Relaxed structures from a DFT study of a neutral Ga atom on Si's site in clean Si(001)-2×1, with its top layer of Ge

They can include metastable forms and reference structures, such as a clean host or a free molecule. Learned potentials proposed many of the starting structures, and made any amorphous part.

A slab (GaGe16H32Si207, net moment 0.9 μB), relaxed in r2SCAN+rVV10 with the first 64 atoms held:
256
Lattice="15.3748 0 0 0 15.3748 0 0 0 32.5" pbc="T T F"
H 1.133 1.922 6
H 2.711 1.922 6
H 4.977 1.922 6
H 6.554 1.922 6
H 8.82 1.922 6
H 10.398 1.922 6
H 12.664 1.922 6
H 14.242 1.922 6
H 1.133 5.766 6
H 2.711 5.766 6
H 4.977 5.766 6
H 6.554 5.766 6
H 8.82 5.766 6
H 10.398 5.766 6
H 12.664 5.766 6
H 14.242 5.766 6
H 1.133 9.609 6
H 2.711 9.609 6
H 4.977 9.609 6
H 6.554 9.609 6
H 8.82 9.609 6
H 10.398 9.609 6
H 12.664 9.609 6
H 14.242 9.609 6
H 1.133 13.453 6
H 2.711 13.453 6
H 4.977 13.453 6
H 6.554 13.453 6
H 8.82 13.453 6
H 10.398 13.453 6
H 12.664 13.453 6
H 14.242 13.453 6
Si 0 1.922 6.968
Si 3.844 1.922 6.968
Si 7.687 1.922 6.968
Si 11.531 1.922 6.968
Si 0 5.766 6.968
Si 3.844 5.766 6.968
Si 7.687 5.766 6.968
Si 11.531 5.766 6.968
Si 0 9.609 6.968
Si 3.844 9.609 6.968
Si 7.687 9.609 6.968
Si 11.531 9.609 6.968
Si 0 13.453 6.968
Si 3.844 13.453 6.968
Si 7.687 13.453 6.968
Si 11.531 13.453 6.968
Si 0 0 8.327
Si 3.844 0 8.327
Si 7.687 0 8.327
Si 11.531 0 8.327
Si 0 3.844 8.327
Si 3.844 3.844 8.327
Si 7.687 3.844 8.327
Si 11.531 3.844 8.327
Si 0 7.687 8.327
Si 3.844 7.687 8.327
Si 7.687 7.687 8.327
Si 11.531 7.687 8.327
Si 0 11.531 8.327
Si 3.844 11.531 8.327
Si 7.687 11.531 8.327
Si 11.531 11.531 8.327
Si 1.922 0 9.682
Si 5.766 0 9.687
Si 9.609 0 9.682
Si 13.453 0 9.685
Si 1.922 3.844 9.682
Si 5.765 3.844 9.688
Si 9.609 3.844 9.682
Si 13.453 3.844 9.687
Si 1.922 7.688 9.682
Si 5.766 7.688 9.687
Si 9.609 7.688 9.682
Si 13.453 7.688 9.687
Si 1.922 11.531 9.682
Si 5.765 11.531 9.687
Si 9.609 11.532 9.682
Si 13.453 11.532 9.687
Si 1.923 1.921 11.039
Si 5.766 1.921 11.048
Si 9.609 1.922 11.039
Si 13.453 1.92 11.045
Si 1.923 5.766 11.038
Si 5.766 5.766 11.048
Si 9.609 5.766 11.038
Si 13.453 5.766 11.047
Si 1.923 9.609 11.039
Si 5.766 9.609 11.048
Si 9.609 9.61 11.038
Si 13.454 9.61 11.047
Si 1.923 13.453 11.038
Si 5.766 13.453 11.048
Si 9.609 13.453 11.039
Si 13.453 13.455 11.046
Si 0.004 1.92 12.4
Si 3.839 1.923 12.403
Si 7.692 1.922 12.403
Si 11.527 1.921 12.399
Si 0.006 5.767 12.401
Si 3.838 5.767 12.402
Si 7.693 5.767 12.402
Si 11.526 5.767 12.401
Si 0.006 9.61 12.402
Si 3.839 9.609 12.402
Si 7.693 9.609 12.402
Si 11.526 9.611 12.401
Si 0.006 13.456 12.4
Si 3.839 13.453 12.403
Si 7.692 13.453 12.403
Si 11.526 13.457 12.4
Si 0.007 0 13.762
Si 3.832 0 13.762
Si 7.693 0 13.763
Si 11.518 0.001 13.762
Si 0.011 3.842 13.755
Si 3.84 3.845 13.761
Si 7.7 3.844 13.761
Si 11.529 3.842 13.755
Si 0.007 7.688 13.761
Si 3.833 7.688 13.762
Si 7.694 7.688 13.762
Si 11.519 7.689 13.76
Si 0.011 11.535 13.757
Si 3.84 11.53 13.762
Si 7.7 11.53 13.762
Si 11.529 11.535 13.757
Si 1.92 0.002 15.142
Si 5.762 0 15.104
Si 9.604 0.002 15.142
Si 13.449 0.002 15.101
Si 1.922 3.843 15.131
Si 9.618 3.843 15.131
Si 13.458 3.848 15.099
Si 5.77 3.851 15.104
Si 1.918 7.69 15.139
Si 5.763 7.689 15.103
Si 9.607 7.69 15.139
Si 13.449 7.69 15.101
Si 1.924 11.536 15.134
Si 5.771 11.527 15.106
Si 9.618 11.537 15.133
Si 13.459 11.534 15.1
Si 13.454 1.926 16.449
Si 1.925 1.926 16.506
Si 5.766 1.925 16.451
Si 9.608 1.926 16.505
Si 1.919 5.76 16.497
Si 5.768 5.77 16.459
Si 9.616 5.76 16.496
Si 13.454 5.769 16.452
Si 1.921 9.617 16.5
Si 5.767 9.605 16.462
Si 9.615 9.618 16.499
Si 13.456 9.612 16.452
Si 5.767 13.449 16.455
Si 1.925 13.453 16.507
Si 9.608 13.452 16.508
Si 13.453 13.454 16.452
Si 3.874 1.93 17.841
Si 7.657 1.932 17.84
Si 11.56 1.927 17.833
Si 15.347 1.931 17.835
Si 3.86 5.781 17.83
Si 7.676 5.777 17.83
Si 11.559 5.773 17.838
Si 15.349 5.773 17.836
Si 3.863 9.603 17.836
Si 7.674 9.606 17.834
Si 11.562 9.611 17.836
Si 15.349 9.612 17.837
Si 7.658 13.449 17.845
Si 3.874 13.452 17.844
Si 11.558 13.454 17.838
Si 15.348 13.454 17.836
Si 3.912 0.004 19.199
Si 7.66 0.004 19.193
Si 11.596 0.006 19.19
Si 15.352 0.006 19.187
Si 11.559 3.848 19.193
Si 3.874 3.859 19.194
Si 7.621 3.856 19.198
Si 15.312 3.853 19.195
Si 3.9 7.686 19.196
Si 7.688 7.686 19.188
Si 11.61 7.693 19.203
Si 15.349 7.693 19.201
Si 3.875 11.524 19.202
Si 7.618 11.521 19.205
Si 11.555 11.53 19.197
Si 15.312 11.533 19.198
Si 9.644 7.695 20.45
Si 1.944 0.007 20.458
Si 9.632 0.004 20.455
Si 9.586 3.85 20.459
Si 1.902 3.856 20.458
Si 1.946 7.696 20.451
Si 1.901 11.534 20.464
Si 9.585 11.527 20.465
Si 5.793 0.01 20.648
Si 13.48 0.007 20.633
Si 13.428 3.852 20.642
Si 13.485 7.694 20.642
Si 13.427 11.535 20.643
Si 5.74 3.864 20.652
Ga 5.805 7.713 20.655
Si 5.739 11.533 20.664
Si 1.923 1.932 21.794
Si 9.616 1.924 21.798
Si 1.929 5.776 21.803
Si 9.608 5.771 21.798
Si 1.936 9.613 21.809
Si 9.603 9.607 21.816
Si 1.921 13.459 21.799
Si 9.611 13.457 21.793
Si 5.767 1.932 22.038
Si 13.457 1.927 22.025
Si 13.457 5.775 22.035
Si 13.458 9.614 22.036
Si 5.766 13.464 22.045
Si 13.454 13.464 22.024
Si 5.769 5.745 22.088
Si 5.773 9.642 22.097
Si 3.761 1.815 23.298
Si 11.462 1.795 23.295
Si 0.078 2.054 23.294
Si 7.769 2.089 23.3
Si 0.08 5.644 23.302
Si 7.775 5.663 23.31
Si 3.769 5.901 23.32
Si 11.456 5.896 23.299
Si 3.772 9.516 23.333
Si 11.461 9.482 23.306
Si 0.081 9.743 23.303
Si 7.768 9.793 23.342
Si 0.072 13.335 23.297
Si 7.776 13.347 23.299
Si 3.759 13.592 23.305
Si 11.457 13.586 23.289
Ge 0.941 0.007 24.112
Ge 8.65 0.032 24.101
Ge 10.609 3.845 24.119
Ge 2.87 3.854 24.132
Ge 0.939 7.694 24.123
Ge 8.637 7.725 24.128
Ge 10.612 11.539 24.122
Ge 2.866 11.554 24.143
Ge 3.316 0.017 24.919
Ge 11.022 0.005 24.909
Ge 0.492 3.845 24.917
Ge 8.242 3.863 24.927
Ge 3.311 7.701 24.929
Ge 11.016 7.69 24.914
Ge 0.486 11.547 24.917
Ge 8.254 11.58 24.948

A slab (GaGe16H32Si207, net moment 0.1 μB), relaxed in r2SCAN+rVV10 with the first 64 atoms held:
256
Lattice="15.3748 0 0 0 15.3748 0 0 0 32.5" pbc="T T F"
H 1.133 1.922 6
H 2.711 1.922 6
H 4.977 1.922 6
H 6.554 1.922 6
H 8.82 1.922 6
H 10.398 1.922 6
H 12.664 1.922 6
H 14.242 1.922 6
H 1.133 5.766 6
H 2.711 5.766 6
H 4.977 5.766 6
H 6.554 5.766 6
H 8.82 5.766 6
H 10.398 5.766 6
H 12.664 5.766 6
H 14.242 5.766 6
H 1.133 9.609 6
H 2.711 9.609 6
H 4.977 9.609 6
H 6.554 9.609 6
H 8.82 9.609 6
H 10.398 9.609 6
H 12.664 9.609 6
H 14.242 9.609 6
H 1.133 13.453 6
H 2.711 13.453 6
H 4.977 13.453 6
H 6.554 13.453 6
H 8.82 13.453 6
H 10.398 13.453 6
H 12.664 13.453 6
H 14.242 13.453 6
Si 0 1.922 6.968
Si 3.844 1.922 6.968
Si 7.687 1.922 6.968
Si 11.531 1.922 6.968
Si 0 5.766 6.968
Si 3.844 5.766 6.968
Si 7.687 5.766 6.968
Si 11.531 5.766 6.968
Si 0 9.609 6.968
Si 3.844 9.609 6.968
Si 7.687 9.609 6.968
Si 11.531 9.609 6.968
Si 0 13.453 6.968
Si 3.844 13.453 6.968
Si 7.687 13.453 6.968
Si 11.531 13.453 6.968
Si 0 0 8.327
Si 3.844 0 8.327
Si 7.687 0 8.327
Si 11.531 0 8.327
Si 0 3.844 8.327
Si 3.844 3.844 8.327
Si 7.687 3.844 8.327
Si 11.531 3.844 8.327
Si 0 7.687 8.327
Si 3.844 7.687 8.327
Si 7.687 7.687 8.327
Si 11.531 7.687 8.327
Si 0 11.531 8.327
Si 3.844 11.531 8.327
Si 7.687 11.531 8.327
Si 11.531 11.531 8.327
Si 1.921 -0.001 9.681
Si 5.766 0 9.688
Si 9.609 0.001 9.683
Si 1.922 3.844 9.682
Si 5.765 3.844 9.689
Si 9.609 3.844 9.683
Si 13.453 3.844 9.687
Si 1.922 7.687 9.682
Si 5.766 7.686 9.689
Si 9.61 7.687 9.683
Si 13.454 7.687 9.687
Si 1.921 11.533 9.681
Si 5.766 11.53 9.688
Si 9.609 11.53 9.683
Si 13.454 11.533 9.686
Si 13.454 15.373 9.686
Si 1.919 1.92 11.035
Si 5.766 1.922 11.049
Si 9.608 1.922 11.04
Si 13.455 1.919 11.044
Si 1.922 5.765 11.039
Si 9.608 5.765 11.04
Si 13.452 5.765 11.048
Si 1.919 9.611 11.035
Si 5.766 9.609 11.049
Si 9.608 9.609 11.04
Si 13.455 9.612 11.044
Si 1.921 13.453 11.039
Si 5.765 13.453 11.049
Si 9.608 13.453 11.039
Si 13.451 13.453 11.049
Si 5.766 5.765 11.051
Si 0.005 1.92 12.402
Si 3.835 1.919 12.398
Si 7.692 1.926 12.408
Si 11.53 1.918 12.396
Si 0.006 5.764 12.403
Si 3.839 5.765 12.405
Si 7.693 5.765 12.408
Si 11.525 5.765 12.404
Si 0.005 9.609 12.402
Si 3.834 9.612 12.397
Si 7.693 9.603 12.408
Si 11.53 9.613 12.396
Si 0.005 13.452 12.402
Si 3.837 13.453 12.403
Si 7.692 13.452 12.404
Si 11.523 13.453 12.403
Si 0.004 -0.001 13.761
Si 3.829 0 13.761
Si 7.691 0.001 13.762
Si 11.515 0.001 13.761
Si 0.012 3.842 13.761
Si 3.834 3.837 13.757
Si 7.7 3.847 13.772
Si 11.527 3.836 13.754
Si 0.005 7.687 13.761
Si 3.826 7.695 13.755
Si 7.693 7.683 13.771
Si 11.52 7.695 13.753
Si 0.011 11.53 13.761
Si 3.836 11.531 13.761
Si 7.698 11.529 13.762
Si 11.522 11.531 13.761
Si 1.916 -0.001 15.139
Si 5.759 0.002 15.103
Si 9.602 0.004 15.142
Si 13.445 -0.001 15.1
Si 1.926 3.843 15.14
Si 13.456 3.844 15.099
Si 5.76 3.851 15.102
Si 9.626 3.852 15.138
Si 1.918 7.684 15.139
Si 5.751 7.68 15.1
Si 9.618 7.679 15.137
Si 13.447 7.685 15.099
Si 1.925 11.529 15.139
Si 5.768 11.528 15.103
Si 9.611 11.527 15.142
Si 13.455 11.53 15.099
Si 13.449 1.922 16.449
Si 5.739 5.767 16.445
Si 13.449 9.607 16.448
Si 5.763 13.453 16.45
Si 1.919 1.921 16.506
Si 5.765 1.927 16.451
Si 9.6 1.928 16.506
Si 1.911 5.764 16.51
Si 9.629 5.766 16.497
Si 13.46 5.764 16.455
Si 1.92 9.607 16.506
Si 5.766 9.604 16.45
Si 9.601 9.602 16.505
Si 1.919 13.452 16.506
Si 9.605 13.452 16.503
Si 13.449 13.452 16.45
Si 3.871 1.921 17.835
Si 7.653 1.914 17.849
Si 11.553 1.921 17.833
Si 15.342 1.921 17.834
Si 3.862 5.765 17.825
Ga 7.665 5.762 17.843
Si 11.565 5.765 17.821
Si 15.346 5.762 17.837
Si 3.872 9.604 17.835
Si 7.655 9.618 17.848
Si 11.555 9.605 17.833
Si 15.343 9.607 17.833
Si 15.343 13.449 17.837
Si 3.87 13.453 17.837
Si 7.656 13.451 17.838
Si 11.555 13.452 17.835
Si 3.907 0.001 19.195
Si 11.593 0 19.192
Si 15.345 -0.001 19.192
Si 3.867 3.845 19.192
Si 7.602 3.816 19.208
Si 11.542 3.844 19.19
Si 15.301 3.839 19.197
Si 3.91 7.683 19.194
Si 7.653 7.717 19.207
Si 11.588 7.683 19.191
Si 15.345 7.686 19.193
Si 3.865 11.528 19.191
Si 7.614 11.538 19.193
Si 11.551 11.527 19.189
Si 15.303 11.526 19.194
Si 7.656 15.367 19.19
Si 1.941 0 20.457
Si 9.627 0.002 20.454
Si 1.895 3.839 20.455
Si 9.567 3.827 20.456
Si 1.945 7.688 20.455
Si 9.625 7.703 20.459
Si 1.894 11.527 20.456
Si 9.58 11.529 20.455
Si 5.733 3.824 20.649
Si 13.414 3.838 20.637
Si 5.793 7.699 20.647
Si 13.473 7.684 20.637
Si 5.732 11.528 20.643
Si 13.419 11.526 20.639
Si 5.788 15.373 20.645
Si 13.474 15.372 20.64
Si 1.918 1.92 21.803
Si 9.614 1.914 21.812
Si 1.916 5.764 21.792
Si 9.598 5.766 21.779
Si 1.918 9.608 21.801
Si 9.613 9.619 21.815
Si 1.914 13.451 21.794
Si 9.605 13.453 21.79
Si 5.749 1.913 22.048
Si 13.445 1.917 22.033
Si 5.761 5.762 22.024
Si 13.443 5.76 22.027
Si 5.749 9.612 22.044
Si 13.448 9.603 22.031
Si 13.445 13.448 22.028
Si 5.756 13.451 22.036
Si 3.755 1.773 23.316
Si 11.456 1.772 23.315
Si 0.069 2.052 23.299
Si 7.756 2.052 23.305
Si 0.07 5.637 23.291
Si 7.761 5.638 23.289
Si 3.761 5.882 23.291
Si 11.439 5.879 23.284
Si 3.757 9.475 23.313
Si 11.462 9.465 23.318
Si 0.071 9.738 23.299
Si 7.755 9.743 23.303
Si 0.069 13.325 23.292
Si 7.763 13.325 23.29
Si 3.753 13.57 23.3
Si 11.444 13.564 23.289
Ge 0.926 -0.001 24.112
Ge 8.624 0.002 24.112
Ge 2.894 3.833 24.109
Ge 10.584 3.827 24.107
Ge 0.931 7.686 24.107
Ge 8.62 7.689 24.104
Ge 2.882 11.523 24.117
Ge 10.595 11.511 24.116
Ge 0.515 3.847 24.906
Ge 8.207 3.85 24.909
Ge 3.308 7.672 24.911
Ge 10.997 7.664 24.907
Ge 0.503 11.534 24.911
Ge 8.209 11.537 24.912
Ge 11.004 15.348 24.917
Ge 3.298 15.356 24.922

A slab (GaGe16H32Si207), relaxed in r2SCAN+rVV10 with the first 64 atoms held:
256
Lattice="15.3748 0 0 0 15.3748 0 0 0 32.5" pbc="T T F"
H 1.133 1.922 6
H 2.711 1.922 6
H 4.977 1.922 6
H 6.554 1.922 6
H 8.82 1.922 6
H 10.398 1.922 6
H 12.664 1.922 6
H 14.242 1.922 6
H 1.133 5.766 6
H 2.711 5.766 6
H 4.977 5.766 6
H 6.554 5.766 6
H 8.82 5.766 6
H 10.398 5.766 6
H 12.664 5.766 6
H 14.242 5.766 6
H 1.133 9.609 6
H 2.711 9.609 6
H 4.977 9.609 6
H 6.554 9.609 6
H 8.82 9.609 6
H 10.398 9.609 6
H 12.664 9.609 6
H 14.242 9.609 6
H 1.133 13.453 6
H 2.711 13.453 6
H 4.977 13.453 6
H 6.554 13.453 6
H 8.82 13.453 6
H 10.398 13.453 6
H 12.664 13.453 6
H 14.242 13.453 6
Si 0 1.922 6.968
Si 3.844 1.922 6.968
Si 7.687 1.922 6.968
Si 11.531 1.922 6.968
Si 0 5.766 6.968
Si 3.844 5.766 6.968
Si 7.687 5.766 6.968
Si 11.531 5.766 6.968
Si 0 9.609 6.968
Si 3.844 9.609 6.968
Si 7.687 9.609 6.968
Si 11.531 9.609 6.968
Si 0 13.453 6.968
Si 3.844 13.453 6.968
Si 7.687 13.453 6.968
Si 11.531 13.453 6.968
Si 0 0 8.327
Si 3.844 0 8.327
Si 7.687 0 8.327
Si 11.531 0 8.327
Si 0 3.844 8.327
Si 3.844 3.844 8.327
Si 7.687 3.844 8.327
Si 11.531 3.844 8.327
Si 0 7.687 8.327
Si 3.844 7.687 8.327
Si 7.687 7.687 8.327
Si 11.531 7.687 8.327
Si 0 11.531 8.327
Si 3.844 11.531 8.327
Si 7.687 11.531 8.327
Si 11.531 11.531 8.327
Si 1.922 0.001 9.683
Si 5.765 0.001 9.688
Si 13.453 -0.001 9.688
Si 1.922 3.846 9.683
Si 5.761 3.844 9.684
Si 9.614 3.841 9.677
Si 13.452 3.845 9.688
Si 1.923 7.688 9.684
Si 5.767 7.688 9.693
Si 9.608 7.686 9.688
Si 13.453 7.687 9.689
Si 1.922 11.53 9.683
Si 5.76 11.534 9.682
Si 9.613 11.531 9.678
Si 13.452 11.528 9.689
Si 9.61 15.373 9.683
Si 1.923 1.923 11.039
Si 5.768 1.924 11.049
Si 9.608 1.921 11.039
Si 13.453 1.922 11.048
Si 1.926 5.767 11.042
Si 5.775 5.758 11.048
Si 9.602 5.754 11.036
Si 1.924 9.609 11.042
Si 5.773 9.622 11.045
Si 9.6 9.617 11.039
Si 1.922 13.453 11.039
Si 5.767 13.453 11.049
Si 9.608 13.451 11.039
Si 13.452 13.451 11.049
Si 13.45 5.766 11.052
Si 13.448 9.607 11.052
Si 0.006 1.922 12.402
Si 3.84 1.925 12.403
Si 7.694 1.914 12.407
Si 11.525 1.923 12.403
Si 7.695 5.747 12.394
Si 0.007 5.767 12.403
Si 3.846 5.773 12.405
Si 11.519 5.77 12.404
Si 0.005 9.607 12.402
Si 3.844 9.605 12.403
Si 7.689 9.626 12.394
Si 11.517 9.602 12.405
Si 0.006 13.451 12.402
Si 3.839 13.453 12.403
Si 7.693 13.459 12.407
Si 11.524 13.45 12.403
Si 7.702 3.839 13.748
Si 7.7 11.534 13.747
Si 0.006 0 13.76
Si 3.832 0.002 13.76
Si 7.694 -0.001 13.761
Si 11.518 -0.001 13.76
Si 0.014 3.844 13.761
Si 3.841 3.849 13.761
Si 11.524 3.846 13.761
Si 0.006 7.687 13.765
Si 3.824 7.69 13.777
Ga 7.698 7.687 13.768
Si 11.524 7.686 13.778
Si 0.013 11.529 13.761
Si 3.84 11.529 13.76
Si 11.523 11.527 13.761
Si 1.919 0 15.138
Si 5.762 0 15.101
Si 9.606 -0.002 15.14
Si 13.448 0 15.1
Si 1.929 3.845 15.138
Si 9.611 3.848 15.138
Si 13.458 3.844 15.099
Si 5.776 3.85 15.098
Si 1.91 7.688 15.137
Si 5.739 7.69 15.111
Si 13.456 7.686 15.098
Si 1.927 11.53 15.138
Si 5.774 11.525 15.098
Si 9.609 11.522 15.137
Si 13.456 11.529 15.099
Si 9.627 7.684 15.155
Si 5.767 1.926 16.446
Si 13.453 1.922 16.449
Si 5.765 13.449 16.446
Si 13.454 13.452 16.449
Si 1.923 1.923 16.505
Si 9.611 1.924 16.502
Si 1.924 5.766 16.506
Si 5.756 5.773 16.452
Si 9.626 5.77 16.511
Si 13.455 5.766 16.452
Si 1.923 9.609 16.507
Si 5.754 9.603 16.453
Si 9.624 9.601 16.509
Si 13.453 9.608 16.452
Si 9.611 13.447 16.501
Si 1.923 13.452 16.504
Si 3.874 1.92 17.835
Si 7.66 1.923 17.834
Si 11.56 1.921 17.837
Si 15.347 1.924 17.835
Si 3.87 5.757 17.843
Si 7.662 5.766 17.825
Si 11.566 5.756 17.845
Si 15.349 5.764 17.836
Si 3.87 9.616 17.844
Si 7.661 9.606 17.826
Si 11.564 9.616 17.845
Si 15.347 9.613 17.836
Si 7.66 13.449 17.832
Si 3.872 13.452 17.835
Si 11.56 13.453 17.835
Si 15.347 13.453 17.835
Si 15.35 0.001 19.193
Si 3.866 3.837 19.199
Si 7.622 3.848 19.189
Si 11.564 3.839 19.201
Si 15.309 3.843 19.197
Si 3.913 7.685 19.193
Si 7.665 7.686 19.187
Si 11.601 7.686 19.194
Si 15.351 7.689 19.192
Si 3.866 11.534 19.199
Si 7.622 11.526 19.189
Si 11.563 11.536 19.2
Si 15.309 11.534 19.197
Si 3.911 15.373 19.194
Si 7.663 15.373 19.188
Si 11.599 15.373 19.195
Si 1.946 0 20.458
Si 1.896 3.839 20.463
Si 9.586 3.845 20.455
Si 1.948 7.688 20.457
Si 9.634 7.687 20.455
Si 1.896 11.534 20.463
Si 9.586 11.532 20.455
Si 9.633 15.372 20.456
Si 13.482 0.001 20.644
Si 5.741 3.84 20.64
Si 13.431 3.841 20.649
Si 5.797 7.684 20.638
Si 13.482 7.689 20.642
Si 5.741 11.528 20.64
Si 13.43 11.537 20.648
Si 5.795 15.371 20.639
Si 1.921 1.918 21.804
Si 9.608 1.922 21.792
Si 1.923 5.765 21.797
Si 9.611 5.766 21.8
Si 1.923 9.61 21.8
Si 9.611 9.609 21.793
Si 1.921 13.456 21.801
Si 9.61 13.452 21.8
Si 5.768 1.917 22.03
Si 13.456 1.921 22.038
Si 5.768 5.762 22.032
Si 13.455 5.768 22.035
Si 5.768 9.604 22.029
Si 13.455 9.612 22.033
Si 5.769 13.448 22.033
Si 13.456 13.458 22.041
Si 3.77 1.786 23.3
Si 11.451 1.801 23.293
Si 0.079 2.05 23.308
Si 7.767 2.036 23.294
Si 0.08 5.64 23.3
Si 7.764 5.626 23.303
Si 3.767 5.888 23.297
Si 11.456 5.905 23.303
Si 3.771 9.474 23.3
Si 11.453 9.489 23.294
Si 0.079 9.741 23.302
Si 7.769 9.726 23.293
Si 0.081 13.329 23.306
Si 7.765 13.312 23.304
Si 3.768 13.575 23.297
Si 11.454 13.589 23.304
Ge 0.945 0.002 24.12
Ge 2.907 3.837 24.108
Ge 10.591 3.853 24.107
Ge 0.943 7.69 24.111
Ge 8.629 7.676 24.109
Ge 2.908 11.524 24.111
Ge 10.592 11.538 24.111
Ge 8.627 15.362 24.11
Ge 11.004 0.01 24.91
Ge 0.529 3.847 24.913
Ge 8.214 3.83 24.909
Ge 3.322 7.681 24.91
Ge 11.007 7.698 24.911
Ge 0.53 11.532 24.914
Ge 8.214 11.517 24.911
Ge 3.327 15.368 24.913
